Relaxed crystal structures

GaBO3 (C2/c), relaxed in r2SCAN:
{"group": "C2/c", "cell": {"a": 5.029, "b": 8.709, "c": 9.965, "beta": 88.21}, "sites": [["Ga", "8f", 0.1623, 0.3364, 0.1244], ["B", "8f", 0.6699, 0.1687, 0.1256], ["O", "8f", 0.4203, 0.1916, 0.0717], ["O", "8f", 0.8001, 0.2983, 0.1748], ["O", "8f", 0.2829, 0.5311, 0.1296]]}

Ga8Sn3O16 (P-3m1), relaxed in r2SCAN:
{"group": "P-3m1", "cell": {"a": 5.912, "c": 12.081}, "sites": [["Sn", "1a", 0, 0, 0], ["Sn", "2d", "1/3", "2/3", 0.3851], ["Ga", "2d", "1/3", "2/3", 0.048], ["Ga", "6i", 0.8294, 0.1706, 0.2168], ["O", "6i", 0.1606, 0.8394, 0.1005], ["O", "6i", 0.5014, 0.4986, 0.2848], ["O", "2d", "2/3", "1/3", 0.1094], ["O", "2c", 0, 0, 0.2754]]}

GaVO4 (C2/m), relaxed in r2SCAN:
{"group": "C2/m", "cell": {"a": 11.895, "b": 3.571, "c": 6.662, "beta": 105.33}, "sites": [["Ga", "4i", 0.1016, 0, 0.6925], ["V", "4i", 0.1819, 0, 0.2542], ["O", "4i", 0.1199, 0, 0.0074], ["O", "4i", 0.2791, 0, 0.6832], ["O", "4i", 0.0652, 0, 0.3758], ["O", "4i", 0.3502, 0, 0.2814]]}

GaCrO4 (C2/m), relaxed in r2SCAN:
{"group": "C2/m", "cell": {"a": 11.522, "b": 3.541, "c": 7.121, "beta": 102.81}, "sites": [["Ga", "4i", 0.1034, 0, 0.6562], ["Cr", "4i", 0.1833, 0, 0.2438], ["O", "4i", 0.1248, 0, 0.0254], ["O", "4i", 0.2797, 0, 0.6826], ["O", "4i", 0.0643, 0, 0.3777], ["O", "4i", 0.3507, 0, 0.2717]]}

GaMoO4 (C2/m), relaxed in r2SCAN:
{"group": "C2/m", "cell": {"a": 11.883, "b": 3.755, "c": 6.945, "beta": 105.4}, "sites": [["Ga", "4i", 0.1014, 0, 0.6737], ["Mo", "4i", 0.1835, 0, 0.2355], ["O", "4i", 0.1237, 0, -0.0178], ["O", "4i", 0.2756, 0, 0.6875], ["O", "4i", 0.0637, 0, 0.3794], ["O", "4i", 0.3539, 0, 0.2919]]}

GaVO4 (Immm), relaxed in r2SCAN:
{"group": "Immm", "cell": {"a": 3.623, "b": 8.499, "c": 8.758}, "sites": [["Ga", "4i", 0, 0, 0.2963], ["V", "4g", 0, 0.2849, 0], ["O", "4h", 0, 0.1545, 0.5], ["O", "4j", 0.5, 0, 0.3513], ["O", "8l", 0, 0.1663, 0.15]]}

GaVO4 (P42/mmc), relaxed in r2SCAN:
{"group": "P4_2/mmc", "cell": {"a": 8.56, "c": 3.68}, "sites": [["V", "4j", 0.2166, 0, 0], ["Ga", "4k", 0.3065, 0.5, 0.5], ["O", "4l", 0.1515, 0, 0.5], ["O", "4m", 0.3451, 0.5, 0], ["O", "8q", 0.3339, 0.1518, 0]]}

GaVO4 (P42/nmc), relaxed in r2SCAN:
{"group": "P4_2/nmc", "origin": 1, "cell": {"a": 8.538, "c": 7.367}, "sites": [["Ga", "8g", 0, 0.1928, 0.1274], ["V", "8g", 0, 0.22, 0.6185], ["O", "8g", 0, 0.1511, 0.8683], ["O", "8g", 0, 0.1542, 0.3821], ["O", "16h", 0.1541, 0.3369, 0.6243]]}

GaVO4 (C2/m), relaxed in r2SCAN:
{"group": "C2/m", "cell": {"a": 11.885, "b": 3.602, "c": 13.399, "beta": 108.12}, "sites": [["Ga", "4i", 0.9598, 0, 0.0963], ["Ga", "4i", 0.3618, 0, 0.4064], ["V", "4i", 0.2636, 0, 0.1225], ["V", "4i", 0.0631, 0, 0.3816], ["O", "4i", 0.289, 0, 0.2485], ["O", "4i", 0.1067, 0, 0.0652], ["O", "4i", 0.7806, 0, 0.091], ["O", "4i", 0.4198, 0, 0.104], ["O", "4i", 0.0245, 0, 0.2542], ["O", "4i", 0.2109, 0, 0.4216], ["O", "4i", 0.9029, 0, 0.4114], ["O", "4i", 0.5466, 0, 0.42]]}

GaVO4 (C2/m), relaxed in r2SCAN:
{"group": "C2/m", "cell": {"a": 11.882, "b": 3.592, "c": 19.33, "beta": 97.19}, "sites": [["Ga", "4i", 0.1686, 0, 0.1031], ["Ga", "4i", 0.0472, 0, 0.2314], ["Ga", "4i", 0.3817, 0, 0.4374], ["V", "4i", 0.8723, 0, 0.0851], ["V", "4i", 0.3447, 0, 0.2489], ["V", "4i", 0.0888, 0, 0.4209], ["O", "4i", 0.8803, 0, 0.0023], ["O", "4i", 0.0156, 0, 0.1251], ["O", "4i", 0.3464, 0, 0.1056], ["O", "4i", 0.7101, 0, 0.095], ["O", "4i", 0.3423, 0, 0.3326], ["O", "4i", 0.2005, 0, 0.2101], ["O", "4i", 0.868, 0, 0.2279], ["O", "4i", 0.5049, 0, 0.237], ["O", "4i", 0.0783, 0, 0.3363], ["O", "4i", 0.2279, 0, 0.448], ["O", "4i", 0.9223, 0, 0.4406], ["O", "4i", 0.5639, 0, 0.4467]]}

GaVO4 (C2/m), relaxed in PBEsol:
{"group": "C2/m", "cell": {"a": 11.957, "b": 3.585, "c": 19.245, "beta": 97.08}, "sites": [["Ga", "4i", 0.1678, 0, 0.1027], ["Ga", "4i", 0.0476, 0, 0.2319], ["Ga", "4i", 0.3803, 0, 0.4373], ["V", "4i", 0.8727, 0, 0.0861], ["V", "4i", 0.344, 0, 0.2481], ["V", "4i", 0.0885, 0, 0.4221], ["O", "4i", 0.8815, 0, 0.0029], ["O", "4i", 0.0156, 0, 0.1254], ["O", "4i", 0.3469, 0, 0.1067], ["O", "4i", 0.711, 0, 0.0944], ["O", "4i", 0.341, 0, 0.3323], ["O", "4i", 0.2, 0, 0.2099], ["O", "4i", 0.8669, 0, 0.2271], ["O", "4i", 0.5035, 0, 0.2374], ["O", "4i", 0.0779, 0, 0.3369], ["O", "4i", 0.2273, 0, 0.4485], ["O", "4i", 0.9227, 0, 0.4413], ["O", "4i", 0.564, 0, 0.4471]]}
